Relaxed crystal structures

Zr3CuO (Cmcm), relaxed in r2SCAN:
{"group": "Cmcm", "cell": {"a": 3.366, "b": 11.081, "c": 8.811}, "sites": [["Zr", "4c", 0, 0.059, 0.25], ["Zr", "8f", 0, 0.3686, 0.054], ["Cu", "4c", 0, 0.751, 0.25], ["O", "4a", 0, 0, 0]]}

HfZr3O (R3), relaxed in r2SCAN:
{"group": "R3", "cell": {"a": 5.629, "c": 31.002}, "sites": [["Hf", "9b", 0.3304, -0.0007, 0.0415], ["Zr", "9b", 0.6748, 0.0074, 0.1254], ["Zr", "9b", 0.3408, -0.0016, 0.2087], ["Zr", "9b", 0.6634, -0.0043, 0.294], ["O", "3a", 0, 0, 0.0824], ["O", "3a", 0, 0, 0.8337], ["O", "3a", 0, 0, 0.5844]]}

Ti3ZnO (Cmcm), relaxed in r2SCAN:
{"group": "Cmcm", "cell": {"a": 3.078, "b": 10.456, "c": 8.321}, "sites": [["Ti", "4c", 0, 0.0411, 0.25], ["Ti", "8f", 0, 0.3711, 0.0384], ["Zn", "4c", 0, 0.7488, 0.25], ["O", "4a", 0, 0, 0]]}

Hf3ZrO (R3), relaxed in r2SCAN:
{"group": "R3", "cell": {"a": 5.584, "c": 30.721}, "sites": [["Hf", "9b", 0.3304, -0.0011, 0.0405], ["Zr", "9b", 0.6742, 0.0059, 0.1262], ["Hf", "9b", 0.3384, -0.0008, 0.2094], ["Hf", "9b", 0.6651, -0.0019, 0.2935], ["O", "3a", 0, 0, 0.0822], ["O", "3a", 0, 0, 0.8356], ["O", "3a", 0, 0, 0.5846]]}

Hf3Zr (P-6m2), relaxed in r2SCAN:
{"group": "P-6m2", "cell": {"a": 3.208, "c": 10.157}, "sites": [["Zr", "1c", "1/3", "2/3", 0], ["Hf", "1d", "1/3", "2/3", 0.5], ["Hf", "2i", "2/3", "1/3", 0.2527]]}

Ti3ZnO (Pm-3m), relaxed in r2SCAN:
{"group": "Pm-3m", "cell": {"a": 4.088}, "sites": [["Ti", "3c", 0, 0.5, 0.5], ["Zn", "1a", 0, 0, 0], ["O", "1b", 0.5, 0.5, 0.5]]}
